Relaxed structures: Pm-3m SrHg(111) on P63/mmc Ru(0001)

1 cell of SrHg(111) on 4 of Ru(0001), with [01-1] along [11-20]; the film is strained by −3.3% and −3.3% in the plane and +2.5% along its normal. The learned potential PET-MAD placed the film on the substrate, for up to three pairs of terminations. DFT then relaxed up to 6 Å on each side of the interface, with the rest of the substrate held and the rest of the film rigid, and the same atoms of each slab alone.

The interface (6 Hg, 24 Ru and 6 Sr atoms), relaxed in r2SCAN+rVV10:
36
Lattice="5.3983 0 0 -2.6992 4.6751 0 0 0 38.4" pbc="T T F"
Ru 0.001 1.557 6.504
Ru 2.7 1.557 6.504
Ru -1.349 3.895 6.504
Ru 1.35 3.895 6.504
Ru 1.35 0.779 8.556
Ru 4.049 0.779 8.556
Ru 0 3.117 8.556
Ru 2.699 3.117 8.556
Ru -0.001 1.557 10.708
Ru 2.699 1.557 10.708
Ru -1.35 3.895 10.708
Ru 1.349 3.895 10.708
Ru 1.345 0.78 12.845
Ru 4.038 0.782 12.843
Ru -0.009 3.122 12.843
Ru 2.691 3.12 12.833
Ru -0.002 1.557 14.954
Ru 2.697 1.562 14.966
Ru -1.355 3.892 14.967
Ru 1.348 3.895 14.969
Ru 1.35 0.777 17.009
Ru 4.041 0.771 17.006
Ru 0.001 3.122 17.006
Ru 2.695 3.117 17.047
Hg -0.016 1.558 19.351
Sr -0.014 4.672 19.935
Hg 2.69 3.11 21.153
Sr -0.002 1.546 22.567
Hg -0.021 4.674 23.749
Sr 2.71 3.096 24.836
Hg 0.011 1.538 26.005
Sr 0.014 4.656 27.139
Hg 2.711 3.098 28.41
Sr 0.014 1.541 29.467
Hg 0.014 4.656 30.618
Sr 2.713 3.1 31.941

The strained slab of Pm-3m SrHg(111) alone (6 Hg and 6 Sr atoms), relaxed in r2SCAN+rVV10:
12
Lattice="5.3983 0 0 -2.6992 4.6751 0 0 0 25.92" pbc="T T F"
Hg -0.069 1.575 6.821
Sr 2.653 0.004 7.457
Hg 2.69 3.099 8.671
Sr -0.017 1.545 9.968
Hg -0.033 4.671 11.032
Sr 2.689 3.099 12.221
Hg -0.01 1.541 13.39
Sr -0.008 4.659 14.524
Hg 2.69 3.101 15.794
Sr -0.008 1.544 16.852
Hg -0.007 4.659 18.003
Sr 2.692 3.103 19.325

The interface (6 Hg, 24 Ru and 6 Sr atoms), relaxed in r2SCAN+rVV10:
36
Lattice="5.3983 0 0 -2.6992 4.6751 0 0 0 38.4" pbc="T T F"
Ru 0.001 1.557 6.655
Ru 2.7 1.557 6.655
Ru -1.349 3.895 6.655
Ru 1.35 3.895 6.655
Ru 1.35 0.779 8.707
Ru 4.049 0.779 8.707
Ru 0 3.117 8.707
Ru 2.699 3.117 8.707
Ru -0.001 1.557 10.859
Ru 2.699 1.557 10.859
Ru -1.35 3.895 10.859
Ru 1.349 3.895 10.859
Ru 1.333 0.78 12.998
Ru 4.045 0.778 12.997
Ru -0.011 3.119 12.986
Ru 2.687 3.125 12.998
Ru -0.006 1.566 15.124
Ru 2.696 1.554 15.093
Ru -1.349 3.891 15.125
Ru 1.337 3.89 15.125
Ru 1.373 0.796 17.152
Ru 4.013 0.797 17.154
Ru -0.009 3.119 17.22
Ru 2.694 3.072 17.15
Hg 2.7 1.508 19.613
Sr 2.702 4.62 19.745
Sr -0.004 3.057 21.625
Hg 2.696 4.611 23.018
Sr 2.69 1.497 23.936
Hg -0.017 3.06 25.112
Sr 2.682 4.618 26.281
Hg 2.686 1.504 27.499
Sr -0.014 3.062 28.549
Hg 2.68 4.617 29.754
Sr 2.685 1.504 30.982
Hg -0.015 3.061 31.894

The strained slab of Pm-3m SrHg(111) alone (6 Hg and 6 Sr atoms), relaxed in r2SCAN+rVV10:
12
Lattice="5.3983 0 0 -2.6992 4.6751 0 0 0 25.92" pbc="T T F"
Sr 2.671 4.58 6.604
Hg 2.673 1.475 7.934
Sr -0.023 3.033 9.077
Hg 2.676 4.591 10.14
Sr 2.678 1.472 11.414
Hg -0.023 3.033 12.535
Sr 2.676 4.591 13.704
Hg 2.68 1.478 14.921
Sr -0.019 3.035 15.971
Hg 2.674 4.59 17.176
Sr 2.68 1.478 18.404
Hg -0.021 3.034 19.316
